Relaxed structures: I41md TaAs(001) on Fm-3m Cu(110)

3 cells of TaAs(001) on 4 of Cu(110), with [1-10] along [1-10]; the film is strained by +3.8% and −2.1% in the plane and −0.3% along its normal. The learned potential PET-MAD placed the film on the substrate, for up to three pairs of terminations. DFT then relaxed up to 6 Å on each side of the interface, with the rest of the substrate held and the rest of the film rigid, and the same atoms of each slab alone.

The interface (12 As, 40 Cu and 12 Ta atoms), relaxed in r2SCAN+rVV10:
64
Lattice="-5.0479 0 0 -2.5239 -7.1388 0 0 0 35.84" pbc="T T F"
Cu -6.306 -5.356 6.62
Cu -3.782 -5.356 6.62
Cu -3.782 -1.787 6.62
Cu -1.258 -1.787 6.62
Cu -5.044 -3.571 7.755
Cu -2.52 -3.571 7.755
Cu -5.044 -0.002 7.755
Cu -2.52 -0.002 7.755
Cu -6.305 -5.354 9.052
Cu -3.781 -5.354 9.052
Cu -3.781 -1.784 9.052
Cu -1.257 -1.784 9.052
Cu -5.046 -3.57 10.287
Cu -2.523 -3.57 10.287
Cu -5.046 0 10.287
Cu -2.523 0 10.287
Cu -6.31 -5.354 11.526
Cu -3.786 -5.354 11.526
Cu -3.786 -1.785 11.526
Cu -1.262 -1.785 11.526
Cu -5.049 -3.569 12.793
Cu -2.528 -3.57 12.793
Cu -2.526 0 12.796
Cu -0.002 0 12.795
Cu -6.313 -5.349 14.066
Cu -3.794 -5.349 14.076
Cu -3.788 -1.79 14.076
Cu -1.269 -1.79 14.066
Cu -5.061 -3.563 15.31
Cu -2.526 -3.576 15.31
Cu -2.53 0 15.286
Cu -0.006 0 15.277
Cu -6.309 -5.36 16.618
Cu -3.8 -5.308 16.643
Cu -3.79 -1.832 16.643
Cu -1.28 -1.78 16.617
Cu -2.535 -7.138 17.695
Cu -2.535 -0.002 17.731
Cu -5.117 -3.554 17.808
Cu -2.473 -3.585 17.808
Ta -6.31 -5.851 19.623
Ta -1.275 -1.288 19.623
Ta -3.795 -3.569 19.923
As -3.78 -6.019 20.561
As -3.805 -1.12 20.561
As -1.27 -3.569 20.683
Ta -2.531 0 22.55
Ta -2.558 -4.764 22.587
Ta -5.029 -2.375 22.587
As -5.065 -4.767 23.535
As -2.522 -2.373 23.536
As -0.007 0 23.529
Ta -3.793 -5.949 25.468
Ta -1.269 -3.57 25.468
Ta -3.793 -1.19 25.468
As -6.316 -5.949 26.447
As -3.792 -3.569 26.447
As -1.268 -1.19 26.447
Ta -2.529 -7.137 28.437
Ta -5.053 -4.757 28.437
Ta -2.529 -2.377 28.437
As -5.056 -7.138 29.4
As -2.532 -4.758 29.4
As -5.056 -2.379 29.4

The strained slab of I41md TaAs(001) alone (12 As and 12 Ta atoms), relaxed in r2SCAN+rVV10:
24
Lattice="-5.0479 0 0 -2.5239 -7.1388 0 0 0 22.4" pbc="T T F"
Ta -6.327 -5.946 6.449
Ta -1.282 -1.189 6.448
Ta -3.805 -3.568 6.452
As -3.802 -5.949 6.952
As -1.281 -3.568 6.954
As -3.805 -1.188 6.953
Ta -2.532 -4.768 8.99
Ta -5.055 -2.39 8.99
Ta -2.531 -0.009 8.988
As -5.057 -4.768 9.98
As -2.533 -2.388 9.98
As -0.009 -0.009 9.98
Ta -3.795 -5.958 11.93
Ta -1.271 -3.578 11.93
Ta -3.795 -1.199 11.93
As -6.318 -5.957 12.909
As -3.794 -3.577 12.909
As -1.27 -1.198 12.909
Ta -5.055 -4.765 14.899
Ta -2.531 -2.386 14.899
Ta -0.007 -0.006 14.899
As -2.534 -4.767 15.862
As -5.058 -2.387 15.862
As -2.534 -0.007 15.862
